Relaxed structures from a DFT study of these cases:
- an O vacancy near the interface of amorphous SiO2 on amorphous InGaZnO4 (model 2)
- an O vacancy with added 2 H near the interface of amorphous SiO2 on amorphous InGaZnO4 (model 2)

They can include metastable forms and reference structures, such as a clean host or a free molecule. Learned potentials proposed many of the starting structures, and made any amorphous part.

A periodic cell (Ga20H2In20O149Si35Zn20, charge +2), relaxed in r2SCAN:
246
Lattice="11 0 0 0 11 0 0 0 26.7144" pbc="T T T"
In 10.981 9.015 0.032
In 8.413 5.801 0.098
O 3.53 9.019 0.138
Zn 9.027 1.157 0.219
O 6.996 1.467 0.168
Zn 10.746 3.511 0.595
O 7.249 3.961 0.562
O 6.7 6.902 0.741
Zn 5.872 0.16 0.89
O 6.761 9.471 0.898
O 9.726 10.53 0.979
Ga 2.547 10.48 1.055
Zn 2.666 7.525 1.202
O 9.722 7.792 1.275
Zn 2.38 2.523 1.688
O 3.941 6.202 1.7
O 4.222 0.042 1.756
O 9.587 2.409 1.837
O 1.454 9.143 1.795
O 1.047 4.05 2.008
O 1.608 0.82 2.108
O 9.09 5.32 2.108
In 8.471 9.219 2.23
Zn 10.7 6.558 2.343
Zn 10.563 0.687 2.414
In 7.902 3.431 2.579
In 5.711 6.638 2.575
O 1.47 6.798 2.962
O 3.47 3.258 3.052
In 2.808 5.2 3.167
O 6.616 2.01 3.397
O 7.454 7.633 3.434
Ga 4.573 10.234 3.404
O 8.943 10.797 3.535
O 6.755 5.058 3.642
Ga 1.66 8.552 3.602
In 0.036 3.53 3.739
O 3.563 8.716 3.707
Ga 8.488 5.985 3.825
O 6.359 10.18 3.771
Zn 4.826 2.365 4.023
Zn 1.933 0.73 4.113
O 0.231 1.591 4.311
Ga 7.378 0.652 4.415
O 9.162 4.051 4.415
O 4.426 6.204 4.435
O 10.033 6.773 4.44
O 3.839 0.585 4.452
O 0.943 9.949 4.597
Zn 10.098 0.062 5.124
O 1.517 4.594 5.095
Zn 6.894 8.667 5.08
Ga 5.754 5.128 5.319
Ga 3.734 7.655 5.463
O 1.822 7.722 5.577
O 8.639 1.312 5.666
O 4.598 3.619 5.659
O 5.027 8.962 5.981
Ga 2.779 3.61 6.099
In 0.228 6.309 6.082
O 6.69 6.722 6.106
O 8.277 9.552 6.12
O 6.164 0.939 6.218
In 4.301 0.011 6.442
In 9.04 3.217 6.413
O 7.064 4.218 6.406
Ga 1.104 9.397 6.434
O 2.537 1.783 6.452
O 10.985 10.875 6.896
O 9.596 5.252 7.125
O 4.039 6.605 7.085
Zn 6.121 2.68 7.171
Zn 7.845 0.361 7.272
Ga 0.935 1.347 7.34
Ga 7.804 5.791 7.275
O 2.679 9.867 7.272
O 10.894 2.862 7.371
O 10.858 8.275 7.448
Zn 5.631 7.731 7.467
Ga 9.049 8.816 7.573
O 2.656 4.098 7.917
O 7.993 2.259 8.171
O 1.095 6.132 8.188
Zn 0.549 4.293 8.407
Ga 2.981 5.967 8.4
O 8.222 7.367 8.376
O 4.474 0.549 8.536
Zn 3.336 2.328 8.62
O 8.344 10.094 8.791
O 5.288 3.056 8.936
O 7.209 5.214 9.025
O 1.67 1.341 9.055
O 5.395 8.624 9.085
In 3.556 9.668 9.149
Ga 0.619 7.785 9.232
O 2.591 7.699 9.599
Ga 8.582 2.683 9.845
Ga 5.683 4.652 9.767
Ga 8.744 6.109 9.831
O 4.042 5.539 9.954
O 0.462 9.551 10.027
Zn 9.785 10.552 10.029
In 5.456 1.275 10.226
O 9.931 1.478 10.215
H 0.816 3.74 10.191
Ga 0.627 2.125 10.326
O 10.302 7.059 10.278
In 7.051 8.879 10.266
O 9.288 4.345 10.452
O 3.687 2.496 10.868
O 3.467 10.61 11.007
O 7.289 2.101 11.094
O 7.822 7.021 11.192
Ga 3.621 7.156 11.188
O 6.061 10.559 11.263
H 3.077 1.918 11.375
O 8.673 9.702 11.531
O 5.683 4.573 11.726
In 1.528 10.215 11.674
Ga 3.759 4.166 11.775
O 1.189 1.371 11.902
O 5.259 7.85 11.879
Zn 10.083 4.763 12.164
O 3.014 5.788 12.343
In 9.636 7.969 12.262
O 2.662 8.371 12.325
In 7.496 0.29 12.534
Zn 6.99 3.341 12.668
In 4.372 9.695 12.723
In 6.62 6.427 12.799
O 10.766 6.353 12.906
Zn 1.438 7.125 13.218
O 3.03 3.419 13.315
O 0.281 9.184 13.252
O 8.189 4.679 13.449
O 6.126 1.892 13.508
O 10.415 3.447 13.681
O 2.369 10.71 13.712
O 8.925 0.754 13.819
In 1.179 2.191 13.764
O 8.139 7.556 13.828
O 5.644 10.524 14.122
In 3.343 5.115 14.438
O 5.277 6.201 14.438
Si 1.116 9.985 14.433
Si 9.215 4.052 14.64
Si 5.592 1.027 14.777
O 0.144 0.187 14.959
Si 9.506 0.03 15.115
O 2.092 6.588 15.137
O 4.122 1.496 15.273
O 8.993 9.509 15.26
O 8.257 3.036 15.442
Si 8.176 8.125 15.351
O 1.745 2.785 15.574
O 4.036 8.257 15.568
Si 5.311 7.261 15.714
O 1.492 9.05 15.683
O 9.85 5.02 15.778
O 6.607 8.188 15.782
O 6.568 1.169 16.069
Si 3.197 2.477 16.147
Si 2.523 7.876 16.066
O 3.98 4 16.2
O 9.15 0.789 16.484
Si 7.958 1.868 16.53
O 8.873 7.251 16.493
O 5.1 6.276 16.98
Si 9.414 5.865 17.108
Si 4.695 4.796 17.487
O 3.051 1.961 17.637
O 2.554 7.654 17.641
O 5.952 3.943 17.925
O 8.269 5.087 17.939
O 7.979 2.444 18.029
O 10.581 6.219 18.163
O 0.685 0.826 18.416
Si 7.436 3.86 18.574
O 3.623 4.868 18.658
Si 1.95 1.811 18.805
Si 2.581 7.978 19.236
O 1.356 3.238 19.264
O 9.839 9.802 19.265
O 3.001 9.505 19.523
Si 10.813 0.083 19.584
Si 10.854 6.59 19.734
O 1.132 7.57 19.794
O 2.855 1.137 19.965
O 3.653 7.069 20.012
O 7.402 3.89 20.177
Si 3.784 5.476 20.169
O 9.881 1.164 20.371
O 9.672 7.455 20.438
O 0.105 5.189 20.525
Si 9.261 9.014 20.613
O 0.937 10.555 20.639
Si 2.535 10.669 20.559
Si 1.232 4.028 20.677
O 5.249 5.228 20.722
O 2.634 4.769 21.041
O 7.67 9.069 20.966
Si 6.482 4.455 21.397
Si 9.357 0.611 21.815
O 0.959 2.893 21.795
O 9.795 10 21.845
O 7.736 0.556 21.916
O 3.163 10.595 22.015
Si 7.203 10.026 22.223
O 5.861 3.237 22.256
O 7.299 5.491 22.291
O 5.61 9.892 22.304
O 10.016 1.53 22.963
Si 4.388 10.636 23.041
Si 0.442 2.275 23.188
O 9.588 4.979 23.418
O 8.805 7.408 23.375
O 4.909 1.101 23.467
Si 8.239 5.889 23.54
Si 5.32 2.642 23.636
O 7.8 9.731 23.713
O 1.373 1.224 24.024
O 3.958 3.375 24.193
O 0.455 3.478 24.254
O 0.918 6.005 24.272
Si 8.848 8.68 24.375
O 3.867 9.905 24.376
Si 10.756 4.894 24.503
O 6.472 2.865 24.77
O 3.204 7.33 24.794
O 10.286 9.198 24.824
O 7.545 5.654 24.952
Si 2.038 6.363 25.38
O 5.575 8.3 25.43
Si 3.994 8.638 25.352
Si 1.205 1.257 25.647
Si 3.462 3.525 25.719
O 8.156 8.2 25.799
O 2.73 4.95 25.924
O 10.231 4.914 26.063
O 10.793 1.82 26.217
O 1.525 10.787 26.238
O 2.39 2.345 26.259
Si 6.373 2.932 26.387
Si 6.722 8.24 26.532
O 1.288 7.14 26.589
O 4.76 3.188 26.688

A periodic cell (Ga20H2In20O149Si35Zn20, charge +2), relaxed in r2SCAN:
246
Lattice="11 0 0 0 11 0 0 0 26.7144" pbc="T T T"
In 10.989 9.04 0.029
In 8.405 5.791 0.063
Zn 9.025 1.168 0.214
O 6.99 1.463 0.17
O 3.532 9.053 0.152
O 7.25 3.962 0.537
Zn 10.739 3.522 0.587
O 6.717 6.908 0.732
Zn 5.871 0.154 0.904
O 6.785 9.477 0.894
O 9.737 10.551 0.976
Ga 2.543 10.518 1.079
Zn 2.662 7.566 1.218
O 9.738 7.813 1.269
Zn 2.371 2.558 1.681
O 3.947 6.241 1.688
O 4.223 0.072 1.774
O 9.569 2.423 1.808
O 1.443 9.179 1.806
O 1.036 4.094 1.996
O 1.616 0.858 2.134
O 9.086 5.339 2.084
In 8.493 9.228 2.228
Zn 10.722 6.56 2.304
Zn 10.569 0.721 2.412
In 7.9 3.452 2.56
In 5.718 6.67 2.561
O 3.479 3.304 3.02
O 1.476 6.836 2.969
In 2.824 5.241 3.167
O 6.613 2.035 3.386
O 7.455 7.659 3.444
Ga 4.555 10.281 3.434
O 8.952 10.804 3.531
O 6.754 5.085 3.629
Ga 1.628 8.605 3.618
In 0.049 3.593 3.742
O 3.535 8.769 3.713
Ga 8.493 6.011 3.8
O 6.348 10.198 3.762
Zn 4.817 2.394 4
Zn 1.918 0.82 4.182
O 0.185 1.645 4.279
Ga 7.385 0.657 4.363
O 9.156 4.076 4.395
O 4.431 6.258 4.414
O 10.046 6.781 4.413
O 3.835 0.636 4.475
O 0.92 10.018 4.621
Zn 10.111 0.117 5.136
O 1.529 4.629 5.106
Zn 6.864 8.695 5.091
Ga 5.742 5.168 5.297
Ga 3.717 7.718 5.438
O 8.604 1.313 5.639
O 4.591 3.649 5.636
O 1.799 7.797 5.558
In 0.275 6.349 6.035
O 5.008 9.018 5.992
Ga 2.768 3.616 6.15
O 6.647 6.743 6.133
O 8.257 9.571 6.128
O 6.124 0.962 6.246
O 2.425 1.793 6.394
In 9.005 3.212 6.362
O 7.075 4.252 6.381
In 4.241 0.091 6.495
Ga 1.088 9.483 6.462
O 10.985 10.969 6.942
O 3.957 6.673 7.036
Zn 6.059 2.734 7.075
O 9.584 5.312 7.082
Zn 7.807 0.361 7.249
Ga 7.773 5.81 7.285
O 2.665 9.896 7.315
Ga 0.898 1.465 7.446
O 10.818 2.95 7.432
O 10.861 8.32 7.446
Zn 5.556 7.749 7.471
Ga 9.052 8.838 7.567
O 2.743 4.106 7.933
O 7.977 2.232 8.15
O 1.069 6.132 8.206
Ga 2.962 5.935 8.353
O 8.212 7.387 8.368
Zn 10.944 4.558 8.454
O 4.432 0.556 8.619
O 5.334 3.155 8.845
O 8.364 10.108 8.794
Zn 3.342 2.476 8.884
O 1.667 1.486 9.147
O 7.291 5.167 9.059
O 5.394 8.599 9.122
Ga 0.643 7.819 9.215
In 3.587 9.659 9.173
O 2.564 7.768 9.629
Ga 8.709 2.692 9.749
Ga 5.693 4.703 9.777
O 4.18 5.752 9.804
Ga 8.747 6.169 9.811
O 0.475 9.578 10.022
Zn 9.79 10.564 10.049
In 5.686 1.431 10.081
O 9.621 4.379 10.11
O 10.009 1.478 10.193
In 7.075 8.938 10.238
O 10.299 7.112 10.265
Ga 0.71 2.008 10.593
O 3.856 2.327 10.877
O 7.452 2.21 11.065
H 0.9 3.56 11.096
O 6.132 10.668 11.094
H 3.455 0.475 11.19
Ga 3.646 7.027 11.171
O 7.79 7.017 11.177
O 3.405 10.489 11.196
O 8.7 9.664 11.554
O 5.692 4.542 11.718
In 1.419 9.963 11.796
Ga 3.816 3.817 11.887
Zn 10.537 4.581 11.908
O 5.206 7.832 12
O 1.012 1.027 12.114
O 3.098 5.552 12.258
In 9.582 7.866 12.269
O 2.606 8.171 12.338
In 7.468 0.266 12.507
Zn 7.045 3.33 12.643
O 10.747 6.215 12.817
In 6.617 6.359 12.788
In 4.235 9.426 13.096
Zn 1.362 7.004 13.272
O 2.981 3.279 13.447
O 8.145 4.717 13.411
O 0.251 8.97 13.391
O 6.115 1.9 13.46
O 10.415 3.457 13.609
O 8.924 0.735 13.778
In 1.104 2.127 13.821
O 8.117 7.521 13.839
O 2.408 10.392 13.859
O 5.672 10.527 14.08
In 3.365 5.07 14.385
O 5.271 6.139 14.436
Si 9.217 4.115 14.542
Si 1.071 9.819 14.556
Si 5.603 1.037 14.739
O 0.127 0.078 14.954
Si 9.477 0.014 15.086
O 2.078 6.497 15.151
O 4.13 1.444 15.274
Si 8.13 8.119 15.349
O 8.901 9.523 15.258
O 8.307 3.066 15.377
O 3.986 8.2 15.479
O 1.68 2.596 15.661
O 9.841 5.083 15.698
Si 5.284 7.204 15.696
O 6.551 8.163 15.762
O 1.393 8.914 15.841
O 6.601 1.201 16.008
Si 2.5 7.774 16.097
Si 3.181 2.41 16.151
O 3.919 3.962 16.194
O 9.174 0.818 16.439
Si 7.99 1.907 16.465
O 8.841 7.278 16.505
O 5.048 6.244 16.965
Si 9.398 5.872 17.063
Si 4.652 4.755 17.476
O 3.112 1.925 17.663
O 2.665 7.561 17.658
O 5.932 3.926 17.894
O 8.244 5.091 17.876
O 7.991 2.463 17.972
O 10.57 6.198 18.123
O 0.717 0.788 18.408
Si 7.425 3.863 18.53
O 3.609 4.85 18.668
Si 1.98 1.774 18.805
Si 2.606 7.939 19.246
O 9.84 9.783 19.249
O 1.378 3.202 19.252
O 3.021 9.47 19.507
Si 10.832 0.051 19.571
Si 10.854 6.568 19.694
O 1.129 7.553 19.735
O 2.864 1.1 19.982
O 7.409 3.889 20.133
O 3.642 7.037 20.071
Si 3.785 5.442 20.185
O 9.912 1.141 20.36
O 9.68 7.434 20.411
O 0.123 5.169 20.481
Si 9.267 8.993 20.598
O 0.948 10.498 20.621
Si 2.545 10.625 20.556
Si 1.237 3.998 20.659
O 5.259 5.203 20.711
O 7.676 9.048 20.958
O 2.64 4.723 21.052
Si 6.508 4.446 21.372
Si 9.372 0.592 21.799
O 0.943 2.87 21.777
O 9.803 9.979 21.83
O 7.75 0.541 21.887
O 3.163 10.532 22.015
O 5.9 3.237 22.248
O 7.335 5.495 22.244
Si 7.213 10.016 22.211
O 5.621 9.884 22.302
O 10.017 1.512 22.956
Si 4.394 10.628 23.033
Si 0.439 2.267 23.181
O 4.893 1.111 23.414
O 9.611 4.991 23.394
O 8.82 7.414 23.356
Si 8.257 5.893 23.508
Si 5.327 2.641 23.617
O 7.813 9.733 23.702
O 1.375 1.224 24.02
O 3.971 3.385 24.179
O 0.464 3.483 24.232
O 0.932 6.016 24.276
Si 8.861 8.682 24.364
O 3.888 9.931 24.39
Si 10.771 4.902 24.488
O 6.475 2.838 24.76
O 3.203 7.36 24.807
O 10.296 9.204 24.818
O 7.547 5.649 24.911
Si 2.046 6.38 25.389
O 5.577 8.315 25.442
Si 3.998 8.663 25.369
Si 1.208 1.272 25.643
Si 3.47 3.537 25.705
O 8.165 8.192 25.782
O 2.747 4.966 25.915
O 10.233 4.92 26.044
O 10.793 1.836 26.204
O 2.39 2.366 26.247
O 1.53 10.809 26.251
Si 6.372 2.922 26.376
Si 6.738 8.249 26.528
O 1.291 7.151 26.6
O 4.763 3.192 26.674

A periodic cell (Ga20H2In20O149Si35Zn20, charge +2), relaxed in r2SCAN:
246
Lattice="11 0 0 0 11 0 0 0 26.7144" pbc="T T T"
In 0 9.05 0.039
In 8.408 5.792 0.064
Zn 9.033 1.183 0.227
O 6.997 1.469 0.185
O 3.546 9.062 0.162
O 7.258 3.965 0.538
Zn 10.755 3.535 0.591
O 6.723 6.908 0.737
Zn 5.88 0.153 0.904
O 6.796 9.48 0.899
O 9.748 10.564 0.98
Ga 2.555 10.528 1.091
Zn 2.673 7.574 1.226
O 9.75 7.831 1.286
Zn 2.382 2.562 1.703
O 3.957 6.246 1.694
O 4.235 0.084 1.779
O 9.587 2.441 1.821
O 1.457 9.188 1.814
O 1.052 4.104 2.001
O 9.096 5.352 2.09
O 1.629 0.863 2.153
In 8.504 9.245 2.236
Zn 10.732 6.576 2.316
Zn 10.588 0.731 2.42
In 7.912 3.469 2.567
In 5.727 6.681 2.57
O 1.487 6.848 2.977
O 3.478 3.307 3.055
In 2.831 5.251 3.171
O 6.63 2.053 3.394
O 7.466 7.672 3.445
Ga 4.575 10.293 3.438
O 8.969 10.829 3.528
O 6.768 5.097 3.636
Ga 1.65 8.617 3.624
In 0.053 3.601 3.74
O 3.559 8.777 3.712
Ga 8.505 6.026 3.808
O 6.369 10.219 3.769
Zn 4.839 2.407 4.019
Zn 1.937 0.842 4.21
O 0.194 1.658 4.292
Ga 7.41 0.677 4.367
O 9.171 4.099 4.409
O 4.444 6.264 4.418
O 10.055 6.799 4.428
O 3.863 0.644 4.485
O 0.945 10.03 4.625
Zn 10.117 0.117 5.139
O 1.534 4.647 5.107
Zn 6.887 8.707 5.094
Ga 5.758 5.179 5.306
Ga 3.739 7.726 5.44
O 8.623 1.342 5.646
O 4.61 3.66 5.649
O 1.824 7.806 5.562
In 0.291 6.362 6.046
O 5.033 9.027 5.99
Ga 2.778 3.622 6.125
O 6.661 6.761 6.132
O 8.295 9.6 6.095
O 6.144 0.998 6.272
O 2.415 1.804 6.357
In 9.026 3.24 6.38
O 7.093 4.273 6.392
In 4.283 0.089 6.498
Ga 1.121 9.498 6.462
O 10.992 10.971 6.938
O 3.98 6.68 7.04
Zn 6.084 2.769 7.127
O 9.603 5.336 7.118
Zn 7.827 0.407 7.253
Ga 7.784 5.836 7.294
O 2.697 9.914 7.314
Ga 0.898 1.479 7.421
O 10.893 8.327 7.434
O 10.832 2.975 7.468
Zn 5.571 7.762 7.48
Ga 9.092 8.878 7.537
O 2.762 4.085 7.918
O 8.007 2.28 8.172
O 1.102 6.138 8.229
Ga 2.988 5.906 8.335
O 8.231 7.445 8.341
Zn 10.946 4.585 8.5
O 4.45 0.606 8.626
Zn 3.372 2.444 8.824
O 8.407 10.164 8.757
O 5.368 3.208 8.9
O 1.694 1.426 9.104
O 7.301 5.232 9.066
O 5.412 8.654 9.108
Ga 0.664 7.845 9.213
In 3.601 9.707 9.191
O 2.57 7.836 9.649
Ga 8.709 2.735 9.785
O 4.151 5.762 9.818
Ga 8.748 6.248 9.802
Ga 5.709 4.753 9.864
O 0.483 9.62 9.989
Zn 9.816 10.621 10.03
In 5.668 1.502 10.134
O 10.038 1.542 10.217
O 9.622 4.402 10.202
In 7.108 9.038 10.184
O 10.319 7.147 10.265
Ga 0.774 1.945 10.564
O 3.791 2.363 10.855
H 1.305 3.522 10.95
O 7.467 2.237 11.108
O 7.808 7.151 11.145
O 6.144 10.727 11.076
H 3.446 0.461 11.244
Ga 3.599 7.044 11.156
O 3.403 10.479 11.233
O 8.715 9.756 11.523
Ga 2.986 3.722 11.698
O 5.899 4.732 11.718
In 1.405 9.942 11.787
O 5.119 7.855 12.009
O 1.018 1.022 12.121
Zn 10.042 4.654 12.134
O 2.949 5.535 12.213
In 9.575 7.953 12.267
O 2.533 8.137 12.373
In 7.488 0.327 12.495
Zn 6.946 3.397 12.666
In 6.593 6.455 12.719
O 10.652 6.268 12.874
Zn 1.378 6.815 13.207
In 4.165 9.386 13.175
O 0.154 9.063 13.326
O 2.701 3.259 13.435
O 8.253 4.659 13.436
O 6.154 1.894 13.501
O 10.392 3.362 13.69
O 8.074 7.55 13.814
O 8.91 0.662 13.852
In 0.994 1.994 13.934
O 2.354 10.376 13.896
O 5.63 10.514 14.07
In 3.464 4.963 14.3
O 5.281 6.111 14.402
Si 1.008 9.765 14.543
Si 9.212 4.014 14.643
Si 5.585 1.009 14.742
O 0.101 0.022 15.049
O 2.134 6.361 15.103
O 4.105 1.448 15.236
Si 9.445 10.944 15.163
Si 8.088 8.065 15.354
O 3.946 8.162 15.423
O 8.912 9.441 15.353
O 8.24 3.015 15.457
Si 5.251 7.174 15.664
O 6.505 8.149 15.749
O 1.308 8.75 15.746
O 1.646 2.471 15.755
O 9.872 4.969 15.781
O 6.548 1.13 16.046
Si 2.465 7.669 16.032
Si 3.166 2.359 16.18
O 3.905 3.918 16.174
O 9.124 0.758 16.506
Si 7.927 1.833 16.527
O 8.739 7.138 16.474
O 5.008 6.215 16.93
Si 9.387 5.804 17.1
Si 4.636 4.725 17.453
O 2.634 7.534 17.605
O 3.176 1.901 17.705
O 5.934 3.926 17.874
O 7.917 2.376 18.036
O 8.286 5 17.954
O 10.553 6.229 18.127
O 0.749 0.774 18.419
Si 7.399 3.805 18.567
O 3.611 4.819 18.659
Si 2.014 1.756 18.825
Si 2.606 7.927 19.19
O 1.406 3.185 19.262
O 9.848 9.782 19.26
O 3.017 9.462 19.453
Si 10.853 0.041 19.578
Si 10.86 6.57 19.699
O 1.145 7.541 19.724
O 2.877 1.078 20.015
O 3.663 7.037 20.002
O 7.366 3.837 20.166
Si 3.791 5.446 20.162
O 9.945 1.14 20.369
O 9.701 7.438 20.438
O 0.124 5.159 20.466
Si 2.559 10.586 20.546
Si 9.283 8.997 20.615
O 0.962 10.464 20.622
Si 1.25 3.999 20.657
O 5.259 5.22 20.71
O 2.642 4.749 21.043
O 7.693 9.052 20.977
Si 6.487 4.445 21.391
Si 9.395 0.598 21.808
O 0.966 2.884 21.79
O 9.821 9.985 21.844
O 7.773 0.549 21.897
O 3.182 10.454 21.999
O 7.338 5.486 22.247
Si 7.236 10.025 22.228
O 5.858 3.254 22.271
O 5.646 9.892 22.324
O 10.039 1.521 22.963
Si 4.395 10.615 23.031
Si 0.458 2.278 23.191
O 4.852 1.116 23.396
O 9.621 4.998 23.398
O 8.816 7.415 23.361
Si 8.259 5.891 23.511
Si 5.297 2.637 23.632
O 7.836 9.744 23.719
O 1.392 1.236 24.035
O 3.951 3.385 24.204
O 0.476 3.494 24.243
O 0.941 6.026 24.285
Si 8.874 8.678 24.373
O 3.894 9.932 24.398
Si 10.779 4.912 24.493
O 6.453 2.818 24.77
O 3.214 7.362 24.822
O 10.312 9.19 24.826
O 7.55 5.64 24.913
Si 2.051 6.388 25.403
O 5.589 8.32 25.448
Si 4.008 8.667 25.379
Si 1.216 1.28 25.657
Si 3.467 3.546 25.732
O 8.176 8.184 25.79
O 2.745 4.975 25.939
O 10.239 4.93 26.049
O 10.799 1.846 26.212
O 2.391 2.373 26.274
O 1.538 10.817 26.264
Si 6.371 2.923 26.386
Si 6.748 8.25 26.535
O 1.298 7.162 26.612
O 4.765 3.204 26.696

A periodic cell (Ga20H2In20O149Si35Zn20, charge +2), relaxed in r2SCAN:
246
Lattice="11 0 0 0 11 0 0 0 26.7144" pbc="T T T"
In 8.376 5.778 0.025
In 10.982 9.089 0.069
Zn 9.027 1.215 0.228
O 6.98 1.479 0.206
O 3.543 9.093 0.175
O 7.239 3.969 0.529
Zn 10.768 3.56 0.554
O 6.708 6.904 0.737
Zn 5.864 0.142 0.893
O 6.796 9.484 0.897
O 9.73 10.614 1.017
Ga 2.541 10.556 1.111
Zn 2.663 7.599 1.225
O 9.744 7.911 1.339
Zn 2.413 2.56 1.692
O 3.947 6.261 1.674
O 4.225 0.121 1.785
O 9.602 2.485 1.81
O 1.45 9.212 1.826
O 1.089 4.121 1.946
O 9.084 5.39 2.048
O 1.625 0.89 2.189
Zn 10.72 6.62 2.31
In 8.476 9.298 2.271
Zn 10.576 0.763 2.443
In 7.904 3.477 2.547
In 5.713 6.68 2.568
O 1.481 6.863 2.972
O 3.472 3.312 3.074
In 2.824 5.261 3.142
O 7.441 7.682 3.45
Ga 4.563 10.299 3.429
O 6.641 2.088 3.451
O 6.774 5.099 3.634
Ga 1.645 8.635 3.632
O 8.933 10.866 3.585
In 0.077 3.614 3.661
O 3.559 8.773 3.7
Ga 8.501 6.055 3.77
O 6.36 10.23 3.755
Zn 4.825 2.394 4.025
Zn 1.913 0.887 4.274
O 0.139 1.69 4.296
O 9.195 4.121 4.324
Ga 7.366 0.696 4.449
O 4.44 6.233 4.4
O 10.042 6.821 4.415
O 3.855 0.634 4.509
O 0.946 10.05 4.642
O 1.516 4.662 5.09
Zn 6.881 8.705 5.085
Zn 10.116 0.107 5.157
Ga 5.764 5.146 5.301
Ga 3.733 7.689 5.421
O 1.825 7.818 5.549
O 8.638 1.335 5.745
O 4.615 3.646 5.68
In 0.29 6.377 6.027
O 5.052 8.965 5.961
Ga 2.762 3.658 6.13
O 8.277 9.558 6.131
O 6.178 0.943 6.203
In 9.094 3.264 6.239
O 6.644 6.664 6.158
O 2.302 1.86 6.286
O 7.143 4.165 6.394
Ga 1.125 9.5 6.48
In 4.339 10.984 6.473
O 9.62 5.282 7.046
O 3.962 6.643 7.011
O 10.994 10.964 6.953
Zn 6.052 2.722 7.095
Zn 7.854 0.309 7.283
Ga 7.794 5.749 7.302
O 2.712 9.908 7.324
Ga 0.864 1.493 7.424
O 10.889 8.314 7.424
Zn 5.557 7.703 7.481
O 10.655 2.882 7.612
Ga 9.069 8.795 7.566
O 2.729 4.091 7.93
O 1.073 6.116 8.181
O 8.245 7.325 8.322
Ga 2.973 5.937 8.354
O 4.49 0.64 8.53
O 7.694 1.958 8.473
Zn 10.946 4.57 8.482
Zn 3.429 2.427 8.783
O 8.381 10.035 8.807
O 5.309 3.21 8.901
O 5.428 8.722 9.027
O 1.725 1.478 9.081
O 7.357 5.103 9.076
Ga 0.669 7.823 9.209
In 3.598 9.749 9.227
O 2.577 7.752 9.576
In 6.004 1.395 9.821
Ga 8.73 2.685 9.834
O 4.205 5.77 9.791
Ga 8.769 6.187 9.812
Ga 5.729 4.723 9.883
O 0.479 9.583 10.001
Zn 9.777 10.52 10.073
O 10.036 1.45 10.176
O 9.661 4.338 10.218
O 10.332 7.104 10.25
In 7.029 8.952 10.291
Ga 0.744 1.899 10.525
O 3.813 2.41 10.91
H 1.312 3.554 10.892
Ga 3.65 7.053 11.125
O 3.408 10.536 11.136
O 6.141 10.739 11.072
O 7.517 2.228 11.199
O 7.848 7.087 11.151
H 3.515 1.539 11.262
O 8.674 9.715 11.575
Ga 2.827 3.777 11.703
O 5.92 4.742 11.727
In 1.498 9.992 11.744
O 5.244 7.901 11.862
O 1.041 1.082 12.107
Zn 10.047 4.659 12.171
O 2.995 5.554 12.194
In 9.615 7.942 12.27
O 2.641 8.145 12.338
In 7.467 0.352 12.525
Zn 6.933 3.403 12.69
In 6.617 6.452 12.739
O 10.716 6.271 12.858
In 4.27 9.588 12.85
Zn 1.419 6.914 13.206
O 0.248 9.043 13.283
O 2.66 3.286 13.437
O 8.265 4.663 13.459
O 6.158 1.925 13.56
O 10.391 3.354 13.708
O 8.931 0.659 13.846
O 8.115 7.53 13.817
O 2.409 10.418 13.836
In 0.983 1.985 13.958
O 5.677 10.524 14.037
In 3.469 4.987 14.296
O 5.267 6.166 14.38
Si 1.086 9.784 14.497
Si 9.213 4.002 14.665
Si 5.606 0.999 14.768
O 0.138 0.025 14.994
O 2.155 6.401 15.086
Si 9.482 10.933 15.145
O 4.123 1.422 15.266
O 8.967 9.425 15.335
Si 8.126 8.057 15.354
O 8.242 2.997 15.468
O 3.98 8.185 15.526
Si 5.27 7.201 15.676
O 6.548 8.15 15.749
O 1.362 8.798 15.728
O 1.664 2.459 15.769
O 9.881 4.948 15.805
Si 2.494 7.695 16.042
O 6.579 1.079 16.068
Si 3.184 2.353 16.19
O 3.925 3.913 16.157
O 9.169 0.745 16.493
Si 7.955 1.803 16.533
O 8.775 7.136 16.482
O 5.076 6.189 16.917
Si 9.393 5.793 17.116
Si 4.666 4.713 17.437
O 2.578 7.504 17.619
O 3.189 1.912 17.721
O 5.939 3.877 17.873
O 7.949 2.355 18.04
O 8.274 4.992 17.953
O 10.548 6.211 18.16
O 0.75 0.774 18.427
Si 7.408 3.779 18.561
O 3.628 4.821 18.635
Si 2.018 1.756 18.829
Si 2.589 7.919 19.194
O 1.406 3.185 19.262
O 9.844 9.781 19.274
O 3.001 9.456 19.449
Si 10.851 0.042 19.583
Si 10.857 6.565 19.726
O 1.137 7.54 19.762
O 2.875 1.072 20.023
O 3.661 7.036 19.995
Si 3.802 5.445 20.138
O 7.373 3.814 20.163
O 9.941 1.14 20.377
O 0.131 5.155 20.494
O 9.695 7.436 20.459
Si 2.552 10.579 20.546
Si 9.282 8.997 20.631
O 0.955 10.467 20.632
Si 1.262 3.998 20.657
O 5.274 5.223 20.681
O 2.662 4.741 21.027
O 7.692 9.056 20.995
Si 6.497 4.454 21.372
Si 9.397 0.602 21.818
O 0.986 2.879 21.789
O 7.775 0.554 21.922
O 9.819 9.987 21.862
O 3.175 10.43 22
O 7.356 5.51 22.207
Si 7.236 10.03 22.244
O 5.863 3.287 22.282
O 5.645 9.903 22.339
O 10.044 1.533 22.967
Si 4.385 10.626 23.028
Si 0.466 2.287 23.188
O 4.82 1.141 23.36
O 9.624 5 23.375
O 8.835 7.418 23.373
Si 8.263 5.895 23.484
Si 5.282 2.652 23.622
O 7.825 9.736 23.739
O 1.395 1.244 24.039
O 3.942 3.406 24.202
O 0.489 3.513 24.233
O 0.933 6.053 24.281
Si 8.872 8.678 24.388
O 3.899 9.965 24.414
Si 10.781 4.928 24.472
O 6.429 2.799 24.775
O 3.199 7.395 24.836
O 7.531 5.625 24.873
O 10.295 9.216 24.856
Si 2.035 6.416 25.407
Si 4.002 8.695 25.39
O 5.581 8.334 25.459
Si 1.207 1.296 25.657
Si 3.452 3.569 25.726
O 8.173 8.154 25.798
O 2.729 4.997 25.934
O 10.226 4.948 26.024
O 10.786 1.865 26.195
O 2.381 2.39 26.273
O 1.522 10.84 26.286
Si 6.347 2.922 26.387
Si 6.744 8.248 26.541
O 1.279 7.183 26.619
O 4.745 3.221 26.699
